Relaxed structures from a DFT study of the gas-phase addition MoO2Br2 + H2O → MoO(OH)2Br2

They can include metastable forms and fragments. Learned potentials proposed many of the starting structures.

A free molecule (2 Br, 2 H, 1 Mo and 3 O atoms, singlet), relaxed in ωB97X-D3(BJ):
8
pbc="F F F"
Mo -0.267 -0.106 0.334
Br 0 0.636 -2.071
Br 1.219 -0.651 2.159
O -0.008 -1.74 -0.494
H 0.478 -1.889 -1.315
O -0.043 1.717 0.568
H 0.438 2.31 -0.023
O -1.816 -0.276 0.841

The reactants' complex (2 Br, 2 H, 1 Mo and 3 O atoms, singlet), relaxed in ωB97X-D3(BJ):
8
pbc="F F F"
Mo -0.604 -0.697 0.254
Br 0.689 -0.136 2.253
Br -1.838 0.776 -1.259
O 0.104 -1.938 -0.576
O -1.905 -1.392 1.009
O 1.106 0.761 -0.6
H 1.672 1.152 0.081
H 0.776 1.475 -1.163
